Relaxed structures from a DFT study of the asymmetric 41° grain boundary (1 -1 3)/(-2 -3 4) in MnP-type RhSi

They can include metastable forms and reference structures, such as a clean host or a free molecule. Learned potentials proposed many of the starting structures, and made any amorphous part.

A form of the boundary (146 Rh and 146 Si atoms), relaxed in r2SCAN:
292
Lattice="10.4697 0 -0.0109 2.1056 12.5677 -0.0055 4.6911 3.4633 30.7918" pbc="T T T"
Rh 2.715 1.602 0.248
Rh 3.753 7.875 0.273
Si 7.513 6.596 0.425
Si 6.452 0.309 0.455
Rh 4.531 3.746 0.619
Rh 5.566 10.028 0.596
Si 2.14 4.042 0.678
Si 3.17 10.298 0.656
Si 0.764 0.38 1.015
Rh 8.845 0.679 1.049
Si 1.822 6.659 1.051
Rh 9.906 6.944 1.059
Si 6.926 4.125 1.216
Si 7.962 10.404 1.227
Rh 10.687 2.803 1.427
Rh 11.709 9.091 1.414
Rh 5.617 6.026 1.92
Rh 6.643 12.321 1.873
Si 9.381 4.727 2.084
Si 10.412 11.007 2.089
Rh 7.435 8.184 2.245
Rh 6.351 1.906 2.27
Si 3.974 2.163 2.344
Si 5.037 8.431 2.334
Si 4.688 11.064 2.63
Si 3.692 4.79 2.699
Rh 1.302 5.068 2.782
Rh 2.31 11.357 2.751
Si 8.762 2.268 2.862
Si 9.821 8.518 2.873
Rh 2.025 0.948 3.084
Rh 3.141 7.17 3.189
Rh 7.455 4.175 3.54
Rh 8.511 10.451 3.589
Si 11.216 2.848 3.761
Si 12.289 9.089 3.765
Rh 10.312 12.613 3.901
Rh 9.301 6.277 3.955
Si 6.905 6.577 3.969
Si 7.931 12.871 3.963
Si 5.56 2.904 4.424
Rh 3.158 3.202 4.418
Si 6.607 9.216 4.355
Rh 4.225 9.456 4.39
Rh 5.943 11.701 4.588
Si 12.718 12.912 4.604
Si 11.715 6.649 4.721
Rh 4.985 5.319 4.801
Rh 9.318 2.289 5.192
Rh 10.385 8.601 5.15
Si 2.61 0.998 5.426
Si 3.677 7.225 5.541
Rh 11.139 4.408 5.621
Si 9.913 10.98 5.61
Si 8.731 4.672 5.66
Rh 12.276 10.609 5.7
Si 8.473 7.304 5.941
Si 7.41 1.108 5.959
Rh 6.098 7.585 6.081
Rh 4.982 1.242 6.201
Si 4.166 11.016 6.177
Si 3.167 4.708 6.299
Rh 6.859 3.434 6.361
Rh 8.046 9.608 6.504
Si 6.66 11.486 6.759
Rh 13.4 12.905 6.964
Si 5.6 5.391 7.136
Rh 2.525 2.584 7.194
Si 10.62 2.73 7.198
Rh 12.358 6.485 7.187
Rh 3.697 8.841 7.285
Si 11.833 8.941 7.416
Rh 8.862 12.067 7.577
Si 10.285 5.281 7.739
Rh 7.867 5.776 7.701
Rh 9.89 7.759 7.793
Si 6.068 9.287 7.822
Si 11.552 11.659 7.77
Rh 8.802 1.412 7.962
Si 4.501 2.525 8.354
Rh 4.825 11.23 8.432
Rh 3.903 4.843 8.646
Si 9.035 9.836 8.619
Si 6.745 12.602 8.825
Rh 5.442 7.328 8.894
Si 11.778 1.374 9.076
Rh 6.425 3.647 9.131
Si 6.955 1.184 9.249
Rh 10.501 3.48 9.45
Rh 12.747 10.036 9.401
Si 12.169 5.195 9.513
Si 8.499 4.546 9.627
Rh 10.312 11.653 9.806
Rh 11.715 7.446 9.942
Si 9.205 7.528 9.963
Si 3.588 8.136 10.063
Si 5.568 5.525 10.326
Rh 2.627 3.115 10.369
Si 6.1 9.102 10.463
Rh 5.081 1.59 10.561
Si 3.67 11.749 10.555
Si 10.93 9.557 10.882
Rh 8.492 9.762 10.897
Rh 6.119 11.506 10.945
Rh 9.874 5.588 11.272
Rh 7.317 7.209 11.309
Si 8.441 12.174 11.254
Rh 11.201 1.329 11.44
Si 10.943 13.305 11.404
Si 6.411 3.361 11.581
Rh 8.793 3.081 11.798
Si 5.193 13.674 11.808
Si 11.264 3.692 11.902
Rh 4.174 9.69 11.883
Rh 12.197 11.361 12.01
Si 3.23 4.715 12.106
Si 11.196 7.362 12.315
Rh 3.082 7.122 12.367
Rh 5.572 5.455 12.629
Si 7.952 5.218 12.654
Si 5.409 7.865 12.833
Rh 9.052 13.789 12.917
Rh 4.495 2.883 13.037
Si 7.911 8.792 13.065
Rh 10.374 9.493 13.208
Si 5.527 11.416 13.248
Si 12.769 9.272 13.329
Rh 7.921 11.2 13.427
Rh 11.78 5.289 13.617
Si 10.355 11.877 13.574
Rh 9.265 6.958 13.773
Si 12.831 12.894 13.778
Rh 10.673 2.719 14.139
Si 8.265 2.979 14.103
Rh 4.738 13.594 14.122
Si 7.103 13.364 14.301
Si 2.592 3.432 14.439
Rh 6.084 9.369 14.585
Rh 14.098 11.023 14.602
Si 5.022 4.436 14.787
Si 13.115 7.061 14.793
Si 9.874 4.877 15.03
Rh 7.461 5.117 15.003
Rh 5.004 6.829 15.157
Si 7.391 7.503 15.308
Rh 10.908 13.46 15.29
Rh 6.326 2.563 15.508
Si 9.844 8.52 15.49
Rh 12.23 9.194 15.641
Rh 9.774 10.906 15.795
Si 7.361 11.146 15.768
Si 4.119 8.962 16.005
Si 12.212 11.587 16.01
Rh 3.136 5 16.195
Rh 11.151 6.654 16.212
Si 14.642 12.591 16.359
Si 10.132 2.659 16.497
Rh 12.497 2.429 16.675
Si 8.969 13.044 16.695
Rh 6.561 13.304 16.659
Si 4.403 3.129 17.02
Rh 7.969 9.065 17.025
Si 6.879 4.146 17.224
Rh 5.454 10.734 17.181
Rh 9.314 4.823 17.371
Si 11.707 4.607 17.549
Si 4.465 6.751 17.469
Rh 6.861 6.53 17.589
Si 9.323 7.231 17.733
Rh 12.739 13.14 17.76
Rh 8.182 2.234 17.881
Si 11.826 8.158 17.964
Si 9.282 10.805 18.144
Rh 11.662 10.568 18.169
Rh 14.152 8.901 18.431
Si 6.038 8.661 18.483
Si 14.005 11.308 18.692
Rh 5.037 4.662 18.787
Rh 13.06 6.333 18.915
Si 5.97 12.331 18.895
Si 12.041 2.349 18.99
Rh 8.441 12.942 18.999
Si 10.824 12.662 19.217
Si 6.291 2.718 19.393
Rh 6.033 14.694 19.358
Si 8.793 3.849 19.543
Rh 9.918 8.814 19.488
Rh 7.36 10.435 19.525
Rh 11.116 4.516 19.853
Rh 8.742 6.261 19.9
Si 6.304 6.466 19.916
Si 13.565 4.274 20.243
Rh 12.153 14.433 20.236
Si 11.135 6.92 20.334
Rh 14.607 12.907 20.429
Si 11.666 10.498 20.471
Si 13.646 7.887 20.735
Si 8.029 8.495 20.835
Rh 5.519 8.577 20.856
Rh 6.922 4.37 20.992
Si 8.736 11.477 21.171
Si 5.066 10.828 21.285
Rh 6.734 12.542 21.348
Rh 4.487 5.987 21.396
Si 10.28 14.839 21.548
Rh 10.81 12.376 21.667
Si 5.456 14.648 21.722
Rh 11.793 8.695 21.904
Si 10.489 3.421 21.973
Si 8.2 6.187 22.178
Rh 13.332 11.18 22.152
Rh 12.409 4.793 22.366
Si 12.733 13.498 22.443
Rh 8.432 14.611 22.835
Si 5.682 4.364 23.027
Si 11.167 6.736 22.976
Rh 7.344 8.264 23.004
Rh 9.367 10.247 23.097
Si 6.949 10.742 23.058
Rh 8.372 3.956 23.221
Si 5.401 7.082 23.382
Rh 13.537 7.182 23.512
Rh 4.877 9.538 23.61
Si 6.614 13.293 23.6
Rh 14.71 13.439 23.604
Si 11.634 10.632 23.662
Rh 3.834 3.118 23.833
Si 10.575 4.537 24.038
Rh 9.189 6.415 24.294
Rh 10.376 12.589 24.437
Si 14.068 11.315 24.498
Si 13.069 5.006 24.621
Rh 12.253 14.781 24.596
Rh 11.136 8.438 24.717
Si 9.824 14.915 24.839
Si 8.761 8.719 24.856
Rh 4.959 5.414 25.097
Si 8.504 11.351 25.138
Si 7.321 5.043 25.188
Rh 6.095 11.615 25.177
Si 13.558 8.798 25.256
Si 14.624 15.025 25.371
Rh 6.849 7.422 25.648
Rh 7.917 13.734 25.605
Rh 12.249 10.704 25.997
Si 5.52 9.374 26.077
Si 4.516 3.111 26.193
Rh 11.291 4.322 26.209
Rh 13.009 6.566 26.407
Si 10.627 6.807 26.443
Rh 14.076 12.821 26.379
Si 11.675 13.119 26.374
Si 9.304 3.152 26.835
Si 10.33 9.446 26.828
Rh 7.933 9.746 26.843
Rh 6.922 3.41 26.897
Si 4.945 6.934 27.033
Si 6.019 13.175 27.036
Rh 8.723 5.572 27.209
Rh 9.779 11.848 27.257
Rh 14.094 8.853 27.608
Rh 15.21 15.075 27.714
Si 7.413 7.505 27.925
Si 8.472 13.755 27.935
Rh 14.924 4.666 28.046
Rh 15.933 10.955 28.016
Si 13.542 11.233 28.098
Si 12.546 4.959 28.168
Si 12.197 7.592 28.464
Si 13.26 13.86 28.453
Rh 10.884 14.117 28.527
Rh 9.799 7.839 28.553
Si 6.822 5.016 28.708
Si 7.853 11.296 28.714
Rh 10.591 3.702 28.924
Rh 11.617 9.997 28.877
Rh 5.526 6.932 29.384
Rh 6.548 13.22 29.37
Si 9.273 5.619 29.57
Si 10.308 11.898 29.581
Rh 7.329 9.079 29.739
Si 15.413 9.364 29.746
Rh 8.389 15.344 29.749
Si 16.471 15.643 29.783
Si 14.065 5.725 30.142
Si 15.094 11.981 30.12
Rh 11.669 5.995 30.202
Rh 12.703 12.277 30.179
Si 10.783 15.714 30.342
Si 9.722 9.427 30.372
Rh 13.481 8.148 30.524
Rh 14.519 14.421 30.549

A form of the boundary (160 Rh and 160 Si atoms), relaxed in r2SCAN:
320
Lattice="10.4697 0 0.0002 2.1056 12.5677 -0.0004 -4.0049 3.6643 33.562" pbc="T T T"
Si 5.078 1.318 0.203
Rh 2.707 1.621 0.215
Si 6.124 7.581 0.207
Rh 3.737 7.871 0.222
Si 11.242 5.059 0.395
Si 12.272 11.327 0.379
Rh 4.545 3.75 0.596
Rh 5.568 10.016 0.568
Rh 8.87 0.653 1.091
Rh 9.909 6.956 1.088
Si 4.271 11.933 1.228
Si 3.233 5.65 1.261
Rh 10.685 2.84 1.414
Rh 11.721 9.109 1.415
Si 8.303 3.087 1.49
Si 9.327 9.352 1.497
Si 8 5.713 1.873
Si 9.046 11.976 1.85
Rh 6.65 12.254 1.927
Rh 5.626 5.984 1.963
Si 3.65 9.453 1.988
Si 2.656 3.203 2.073
Rh 6.393 1.823 2.282
Rh 7.413 8.111 2.348
Rh 1.336 5.09 2.714
Rh 2.365 11.382 2.705
Si 6.116 10.02 2.917
Rh 2.086 1.005 2.994
Si 5.11 3.769 2.958
Si 10.162 1.204 3.1
Rh 3.152 7.188 3.14
Si 11.244 7.499 3.13
Si 9.898 3.864 3.479
Si 10.929 10.126 3.518
Rh 7.501 4.102 3.589
Rh 8.526 10.385 3.558
Si 4.47 1.229 3.717
Si 5.524 7.517 3.9
Rh 10.333 12.518 3.941
Rh 9.342 6.229 3.979
Rh 4.141 9.534 4.294
Rh 3.273 3.152 4.481
Si 6.923 1.886 4.605
Si 8.024 8.12 4.643
Si 3.768 11.923 4.665
Si 2.694 5.548 4.816
Rh 6.138 11.489 4.885
Rh 5.104 5.264 4.959
Si 1.286 2.029 5.063
Rh 9.326 2.22 5.144
Si 2.281 8.201 5.163
Rh 10.429 8.509 5.251
Rh 0.709 4.329 5.527
Si 7.562 5.588 5.514
Si 8.466 11.916 5.45
Rh 1.775 10.686 5.578
Rh 5.024 1.344 6.055
Si 5.593 9.457 6.084
Si 9.954 6.353 6.287
Si 10.86 12.712 6.251
Rh 6.917 3.449 6.431
Rh 8.022 9.667 6.397
Rh 6.342 7.305 6.549
Si 4.472 3.614 6.579
Rh 2.886 12.996 6.66
Si 5.227 12.733 6.802
Si 9.29 3.759 6.9
Si 10.288 10.199 6.929
Rh 1.786 6.482 6.994
Rh 3.579 8.667 7.025
Si 4.234 6.241 7.06
Rh 2.555 2.37 7.427
Si 3.546 10.912 7.606
Rh 8.797 12.308 7.779
Rh 6.129 10.909 7.868
Rh 8.402 5.637 7.955
Rh 8.842 1.802 8.099
Si 6.362 2.003 8.13
Rh 9.677 8.226 8.087
Rh 1.237 11.644 8.193
Si 2.726 4.562 8.308
Rh 0.474 3.989 8.541
Si 6.283 6.176 8.743
Si 0.684 1.482 8.845
Si 7.523 8.882 8.764
Si 0.154 6.31 8.901
Si 2.716 7.485 9.01
Rh 5.305 8.247 9.292
Si 10.748 9.951 9.39
Rh 6.538 3.921 9.621
Rh 2.793 9.818 9.582
Rh 4.18 5.675 9.749
Si 3.131 1.742 9.784
Si 4.951 10.667 9.792
Si 7.599 11.503 9.807
Rh 5.457 1.333 10.212
Rh 9.986 12.179 10.304
Si 7.841 1.984 10.361
Si 1.973 12.013 10.378
Rh 0.839 7.961 10.536
Si -0.156 3.081 10.659
Rh 8.846 9.585 10.674
Si 7.871 5.688 10.773
Rh 2.279 3.814 10.864
Si 4.642 3.521 10.979
Rh -0.212 5.418 11.053
Si 2.21 6.149 11.282
Rh 3.313 13.774 11.263
Rh 5.75 12.134 11.37
Si 4.667 7.215 11.529
Rh 6.985 7.802 11.688
Si 2.177 9.785 11.84
Si 9.352 7.544 11.888
Rh 4.595 9.572 11.902
Rh 8.401 3.582 12.026
Si 6.991 10.212 12.092
Rh 5.933 5.266 12.234
Si 9.433 11.242 12.384
Rh 1.401 11.976 12.649
Si 7.03 13.905 12.561
Si 3.804 11.745 12.749
Rh 9.4 13.655 12.704
Si -0.77 1.78 12.92
Rh 2.732 7.721 13.002
Si 1.698 2.793 13.113
Rh 0.258 9.385 13.159
Rh 4.072 3.467 13.344
Si -0.738 5.398 13.381
Si 6.478 3.224 13.531
Rh 1.653 5.163 13.525
Si 4.056 5.84 13.744
Rh 7.554 11.812 13.822
Si 6.491 6.878 13.935
Rh 5.077 13.494 13.915
Rh 8.876 7.549 14.226
Si 4.039 9.51 14.239
Rh 6.422 9.26 14.316
Si 0.799 7.302 14.412
Rh -0.193 3.327 14.635
Si 8.831 9.943 14.609
Rh 7.776 4.985 14.702
Si 0.815 10.966 14.876
Si 8.866 13.601 15.031
Rh 3.22 11.664 15.073
Si 5.616 11.417 15.218
Rh 0.782 13.358 15.182
Si 3.196 14.047 15.423
Rh 4.598 7.426 15.469
Si 3.532 2.497 15.646
Rh 2.116 9.101 15.62
Rh 5.934 3.176 15.887
Si 1.116 5.114 15.861
Si 8.326 2.932 16.038
Rh 3.5 4.871 16.001
Si 5.902 5.558 16.215
Rh 9.394 11.53 16.332
Rh 6.916 13.188 16.403
Si 8.351 6.566 16.452
Si 5.897 9.208 16.673
Rh 0.289 7.268 16.756
Rh 8.282 8.962 16.806
Si 2.674 7.023 16.889
Si 0.22 9.665 17.11
Rh 1.655 3.043 17.159
Rh -0.823 4.701 17.231
Si 2.669 10.673 17.347
Si 0.245 13.299 17.524
Rh 5.071 11.36 17.561
Si 7.455 11.117 17.701
Rh 2.637 13.055 17.675
Rh 6.455 7.13 17.942
Si 5.039 13.733 17.916
Si 5.375 2.184 18.14
Rh 3.973 8.805 18.093
Si 2.955 4.814 18.344
Rh 7.789 2.873 18.38
Si -0.295 2.629 18.532
Rh 5.351 4.567 18.489
Si 7.756 5.265 18.687
Rh 0.795 11.246 18.86
Rh 8.764 12.903 18.927
Si -0.26 6.288 18.953
Rh 2.149 6.971 19.246
Si 7.772 8.929 19.151
Si 4.532 6.721 19.323
Rh -0.305 8.682 19.336
Rh 3.494 2.736 19.647
Si 2.08 9.353 19.627
Rh 1.017 4.419 19.74
Si 4.515 10.39 19.818
Rh 6.918 11.068 20.037
Si 2.093 13.007 20.031
Si 9.309 10.833 20.182
Rh 4.499 12.764 20.218
Rh 8.313 6.846 20.403
Si 6.873 13.438 20.449
Rh 5.839 8.51 20.56
Si 9.341 14.451 20.643
Si 4.767 4.486 20.813
Rh -0.829 2.576 20.858
Rh 7.17 4.255 20.914
Si 1.541 2.326 21.001
Si -0.862 4.989 21.178
Rh 2.638 10.965 21.328
Si 1.58 6.018 21.47
Rh 0.17 12.649 21.536
Si 6.394 6.446 21.723
Rh 3.976 6.659 21.66
Si -0.781 8.686 21.674
Rh 1.586 8.429 21.874
Si 3.904 9.016 22.033
Rh 2.821 4.097 22.192
Rh 5.258 2.457 22.299
Si 6.361 10.081 22.28
Rh 8.783 10.813 22.509
Si 3.929 12.71 22.583
Rh 6.292 12.417 22.698
Si 0.7 10.543 22.789
Rh -0.275 6.646 22.888
Si 8.727 13.15 22.903
Rh 7.732 8.27 23.026
Si 6.598 4.218 23.185
Si 0.73 14.247 23.201
Rh -1.415 4.051 23.258
Rh 3.114 14.897 23.35
Si 0.972 4.728 23.755
Si 3.62 5.564 23.771
Rh 4.391 10.556 23.813
Si 5.44 14.489 23.778
Rh 2.033 12.31 23.941
Rh 5.778 6.413 23.98
Si -2.177 6.28 24.173
Rh 3.266 7.983 24.27
Si 5.855 8.746 24.552
Si 8.417 9.92 24.661
Si 7.887 14.749 24.717
Si 1.048 7.349 24.798
Si 2.288 10.055 24.819
Rh 8.097 12.242 25.021
Si 5.845 11.668 25.254
Rh 7.334 4.587 25.369
Si 2.209 14.228 25.433
Rh -1.106 8.004 25.475
Rh -0.271 14.428 25.463
Rh 0.169 10.594 25.607
Rh 2.442 5.322 25.694
Rh -0.226 3.923 25.783
Si 5.025 5.319 25.957
Rh 6.016 13.861 26.135
Rh 4.992 7.563 26.537
Si 4.337 9.989 26.502
Si -1.716 6.032 26.633
Rh 6.785 9.749 26.568
Si -0.719 12.472 26.662
Si 3.345 3.497 26.76
Rh 5.685 3.235 26.902
Rh 2.23 8.925 27.013
Si 4.099 12.617 26.983
Rh 1.654 12.781 27.131
Rh 0.549 6.564 27.165
Si -2.289 3.519 27.311
Si -1.383 9.878 27.275
Si 2.978 6.774 27.478
Rh 3.547 14.886 27.508
Rh 6.796 5.545 27.984
Si 1.009 10.642 28.049
Rh 7.862 11.902 28.035
Si 0.105 4.315 28.112
Rh -1.858 7.721 28.311
Si 6.29 8.029 28.399
Rh -0.755 14.011 28.418
Si 7.285 14.202 28.5
Rh 3.467 10.967 28.604
Rh 2.433 4.742 28.677
Si 5.877 10.683 28.746
Si 4.803 4.308 28.897
Si 0.547 8.111 28.919
Si 1.648 14.345 28.957
Rh 5.298 13.079 29.081
Rh 4.43 6.697 29.268
Rh -1.762 3.712 29.621
Rh -0.771 10.002 29.583
Si 3.047 8.714 29.662
Si 4.101 15.001 29.845
Rh 0.045 5.845 30.005
Si -2.358 6.105 30.045
Rh 1.07 12.129 29.973
Si -1.327 12.367 30.083
Si -2.673 8.732 30.432
Rh 5.419 9.043 30.422
Si -1.591 15.026 30.462
Si 2.455 6.211 30.645
Si 3.461 12.461 30.604
Rh 6.485 15.226 30.569
Rh 7.235 11.141 30.848
Rh 6.206 4.849 30.857
Rh 1.158 8.119 31.214
Rh 2.178 14.407 31.28
Si 5.915 13.027 31.489
Rh 1.921 3.977 31.635
Si 4.921 6.778 31.574
Rh 2.945 10.246 31.599
Si -0.475 4.255 31.712
Si 0.571 10.518 31.689
Si -0.756 6.879 32.066
Rh -3.15 7.121 32.147
Si 0.268 13.144 32.072
Rh -2.114 13.39 32.148
Si 4.3 4.297 32.335
Si 5.338 10.58 32.301
Rh -1.338 9.275 32.474
Rh -0.299 15.577 32.471
Rh 3.003 6.215 32.994
Rh 4.026 12.481 32.966
Si -3.701 4.904 33.184
Si -2.671 11.171 33.167
Rh 4.834 8.359 33.341
Rh 5.864 14.609 33.347
Si 2.447 8.65 33.355
Si 3.493 14.913 33.36

A form of the boundary (160 Rh and 160 Si atoms), relaxed in r2SCAN:
320
Lattice="10.4697 0 0.0059 2.1056 12.5677 -0.009 -3.6794 3.6423 33.5627" pbc="T T T"
Si 5.078 1.317 0.194
Rh 2.704 1.615 0.192
Si 6.122 7.577 0.201
Rh 3.738 7.896 0.21
Si 11.239 5.056 0.374
Si 12.281 11.335 0.389
Rh 4.526 3.773 0.547
Rh 5.58 10.02 0.58
Rh 8.848 0.67 1.065
Rh 9.925 6.928 1.113
Si 3.243 5.687 1.24
Si 4.283 11.929 1.247
Rh 10.672 2.846 1.396
Rh 11.741 9.094 1.426
Si 8.278 3.078 1.499
Si 9.341 9.34 1.503
Si 2.62 3.221 1.947
Si 7.992 5.695 1.906
Si 9.025 11.98 1.856
Rh 6.644 12.286 1.932
Rh 5.622 6 1.951
Si 3.678 9.444 2.04
Rh 6.369 1.848 2.297
Rh 7.431 8.099 2.351
Rh 1.331 5.108 2.702
Rh 2.381 11.369 2.703
Si 5.111 3.786 2.9
Si 6.135 10.029 2.937
Rh 2.068 1.02 2.99
Si 10.159 1.193 3.061
Rh 3.171 7.197 3.159
Si 11.253 7.5 3.155
Si 9.911 3.873 3.495
Si 10.92 10.108 3.476
Rh 8.53 10.359 3.561
Rh 7.513 4.063 3.652
Si 4.437 1.284 3.794
Si 5.571 7.563 3.905
Rh 10.361 12.499 3.879
Rh 9.356 6.203 4.011
Rh 3.103 3.306 4.282
Rh 4.22 9.516 4.344
Si 6.936 1.819 4.604
Si 8.019 8.078 4.671
Si 3.757 11.939 4.674
Si 2.619 5.596 4.841
Rh 5.056 5.314 4.865
Rh 6.128 11.505 4.914
Si 1.248 2.048 5.018
Rh 9.294 2.21 5.131
Si 2.324 8.203 5.202
Rh 10.453 8.517 5.246
Si 8.548 11.848 5.402
Rh 1.803 10.695 5.527
Rh 0.667 4.344 5.571
Si 7.561 5.531 5.584
Si 4.548 3.458 6.096
Rh 5.175 1.128 6.161
Si 10.975 12.622 6.215
Si 9.977 6.379 6.314
Rh 8.085 9.648 6.415
Si 5.652 9.695 6.382
Rh 6.956 3.297 6.54
Rh 6.291 7.357 6.472
Si 5.093 12.735 6.741
Rh 2.763 13.142 6.696
Si 10.397 10.223 6.924
Si 4.276 6.242 7.028
Rh 1.837 6.482 7.025
Rh 3.692 8.678 7.041
Si 9.399 3.274 7.189
Rh 2.798 2.458 7.34
Si 2.951 10.871 7.517
Rh 9.186 12.171 7.684
Rh 8.483 5.458 7.895
Rh 6.587 11.361 7.857
Rh 9.803 8.234 8.094
Si 7.6 1.784 8.237
Si 5.089 2.412 8.188
Si 2.822 4.596 8.316
Rh 0.619 4.095 8.538
Si 6.376 6.069 8.621
Si 7.59 9.01 8.728
Rh -0.665 1.576 8.992
Si 0.112 6.289 8.964
Si 2.894 7.481 9.022
Rh 4.132 12.378 9.001
Rh 5.447 8.092 9.337
Si 0.5 10.079 9.33
Rh 6.569 3.809 9.448
Rh 2.928 9.827 9.558
Si 5.305 10.44 9.586
Rh 4.308 5.591 9.761
Si 3.18 1.669 9.901
Si 7.832 11.474 9.863
Rh 5.686 1.286 10.14
Si 2.085 12.056 10.248
Rh 10.2 12.184 10.247
Rh 1.013 7.975 10.488
Si 8.026 2.111 10.577
Si -0.004 3.054 10.672
Si 8.056 5.618 10.74
Rh 9.046 9.589 10.659
Rh 2.404 3.747 10.849
Si 4.769 3.49 10.992
Rh -0.002 5.4 11.111
Si 2.362 6.122 11.253
Rh 5.897 12.098 11.292
Rh 3.415 13.767 11.435
Si 4.823 7.173 11.523
Rh 7.166 7.761 11.678
Rh 4.763 9.541 11.841
Si 2.35 9.792 11.828
Si 9.532 7.529 11.871
Si 7.154 10.174 12.074
Rh 8.621 3.63 12.237
Rh 6.09 5.216 12.169
Si 9.615 11.228 12.373
Si 7.189 13.855 12.512
Rh 1.549 11.927 12.613
Si 3.964 11.707 12.722
Rh 9.573 13.634 12.711
Si -0.562 1.745 12.958
Rh 2.903 7.7 12.965
Rh 0.42 9.354 13.125
Si 1.863 2.776 13.152
Rh 4.249 3.429 13.343
Si -0.568 5.404 13.432
Rh 1.829 5.148 13.535
Si 6.633 3.211 13.563
Si 4.218 5.808 13.735
Rh 7.699 11.786 13.781
Si 6.659 6.84 13.917
Rh 5.261 13.457 13.929
Rh 9.036 7.531 14.215
Si 4.219 9.483 14.196
Rh 6.592 9.227 14.309
Si 0.971 7.298 14.404
Si 8.992 9.918 14.59
Rh -0.016 3.322 14.684
Rh 7.932 4.985 14.743
Si 0.987 10.938 14.846
Si 9.026 13.573 15.039
Rh 3.403 11.626 15.065
Si 5.791 11.381 15.217
Rh 0.947 13.333 15.168
Rh 4.76 7.399 15.45
Si 3.373 14.008 15.42
Si 3.708 2.471 15.648
Rh 2.291 9.074 15.59
Rh 6.103 3.154 15.904
Si 1.28 5.108 15.874
Rh 3.663 4.852 15.991
Si 8.494 2.915 16.051
Si 6.067 5.55 16.231
Rh 9.562 11.497 16.298
Rh 7.094 13.157 16.416
Si 8.517 6.544 16.474
Rh 0.457 7.25 16.748
Si 6.069 9.169 16.668
Rh 8.439 8.96 16.811
Si 2.827 7.041 16.892
Rh 1.802 3.053 17.144
Si 0.379 9.666 17.086
Rh -0.666 4.713 17.262
Si 2.829 10.66 17.329
Si 0.401 13.295 17.509
Rh 5.233 11.358 17.568
Si 7.616 11.102 17.685
Rh 2.793 13.056 17.655
Si 5.188 13.739 17.911
Rh 6.605 7.136 17.97
Si 5.523 2.202 18.14
Rh 4.136 8.811 18.11
Si 3.105 4.829 18.343
Rh 7.949 2.877 18.392
Si -0.131 2.637 18.521
Rh 5.493 4.584 18.495
Si 7.909 5.272 18.714
Rh 0.964 11.225 18.816
Rh 8.912 12.888 18.876
Si -0.096 6.292 18.969
Si 7.925 8.912 19.156
Rh 2.303 6.983 19.251
Rh -0.14 8.679 19.345
Si 4.677 6.727 19.363
Rh 3.635 2.753 19.631
Si 2.237 9.37 19.643
Rh 1.197 4.424 19.779
Si 4.677 10.402 19.825
Rh 7.067 11.061 20.024
Si 2.263 12.999 19.997
Si 9.464 10.806 20.127
Rh 4.647 12.781 20.217
Rh 8.476 6.856 20.434
Si 7.032 13.434 20.408
Rh 5.992 8.51 20.594
Si 9.458 14.465 20.602
Rh -0.677 2.576 20.849
Si 4.932 4.503 20.838
Rh 7.347 4.283 20.947
Si 1.707 2.355 21.048
Si -0.719 4.982 21.187
Rh 0.275 12.58 21.322
Rh 2.806 10.994 21.39
Si 1.742 6.036 21.486
Si 6.546 6.418 21.732
Rh 4.133 6.669 21.719
Si -0.636 8.681 21.689
Rh 1.73 8.449 21.881
Si 4.073 9.037 22.037
Rh 5.481 2.443 22.124
Rh 2.999 4.112 22.268
Si 6.534 10.088 22.306
Rh 8.898 10.81 22.448
Si 4.127 12.72 22.567
Rh 6.492 12.463 22.711
Si 0.84 10.592 22.82
Rh -0.15 6.621 22.901
Si 8.9 13.156 22.888
Si 0.869 14.099 22.982
Rh 7.883 8.235 23.071
Rh -1.304 4.026 23.312
Si 6.811 4.154 23.311
Rh 3.21 14.924 23.42
Si 1.064 4.736 23.696
Si 5.716 14.541 23.659
Rh 4.588 10.619 23.798
Si 3.591 5.77 23.973
Rh 5.968 6.383 24.002
Rh 2.326 12.401 24.111
Si 8.396 6.131 24.23
Rh 3.449 8.118 24.223
Si 6.002 8.729 24.537
Rh 4.764 3.832 24.559
Si 8.784 9.921 24.596
Rh 9.561 14.634 24.568
Si 1.305 7.2 24.832
Si 2.52 10.141 24.939
Rh 8.276 12.115 25.021
Si 6.074 11.614 25.244
Si 1.296 14.426 25.323
Si 3.807 13.798 25.372
Rh -0.907 7.976 25.465
Rh 2.309 4.849 25.703
Rh 0.413 10.752 25.665
Rh -0.29 4.039 25.875
Si 5.945 5.339 26.042
Rh 6.098 13.752 26.22
Si -0.503 12.936 26.37
Rh 5.204 7.532 26.519
Rh 7.059 9.728 26.535
Si 4.619 9.968 26.532
Si -1.502 5.987 26.636
Si 3.803 3.475 26.819
Rh 6.133 3.068 26.864
Rh 1.94 12.913 27.019
Rh 0.811 6.562 27.145
Rh 2.605 8.852 27.087
Si 3.243 6.515 27.178
Si -1.081 9.831 27.246
Si -2.079 3.588 27.345
Rh 3.721 15.082 27.399
Si 4.348 12.752 27.463
Rh 7.093 5.515 28.033
Si 1.335 10.679 27.976
Rh 8.229 11.866 27.989
Si 0.348 4.362 28.157
Rh -1.557 7.693 28.314
Si 6.572 8.006 28.358
Rh -0.398 14 28.429
Si 7.648 14.162 28.541
Rh 2.768 4.705 28.646
Si 6.277 10.614 28.719
Rh 3.84 10.896 28.695
Si 5.139 4.271 28.886
Si 0.877 8.132 28.889
Si 1.96 14.391 28.956
Rh 4.676 6.694 29.215
Rh 5.793 12.904 29.278
Rh -0.46 10.007 29.549
Rh -1.466 3.711 29.681
Si 3.325 8.647 29.655
Si 4.459 14.926 29.766
Rh 1.383 12.147 29.907
Rh 0.366 5.851 29.998
Si -2.024 6.102 30.084
Si -1.016 12.337 30.065
Si -2.357 8.71 30.404
Rh 5.725 9.013 30.401
Si -1.263 15.017 30.499
Si 2.761 6.181 30.623
Rh 6.828 15.19 30.569
Si 3.785 12.424 30.66
Rh 6.515 4.841 30.856
Rh 7.565 11.102 30.857
Rh 1.465 8.111 31.209
Rh 2.527 14.362 31.263
Si 5.217 6.766 31.519
Rh 2.252 3.924 31.627
Rh 3.274 10.209 31.609
Si 6.276 12.989 31.613
Si -0.129 4.23 31.704
Si 0.903 10.515 31.654
Si -0.445 6.87 32.057
Rh -2.845 7.116 32.133
Si 0.618 13.132 32.061
Rh -1.776 13.364 32.164
Si 4.613 4.281 32.312
Si 5.653 10.523 32.319
Rh -1.029 9.282 32.447
Rh 0.048 15.54 32.495
Rh 3.316 6.19 32.98
Rh 4.37 12.437 33.013
Si -3.385 4.875 33.171
Si -2.343 11.154 33.186
Rh 5.158 8.314 33.349
Si 2.774 8.633 33.358
Rh 6.192 14.595 33.367
Si 3.818 14.893 33.366
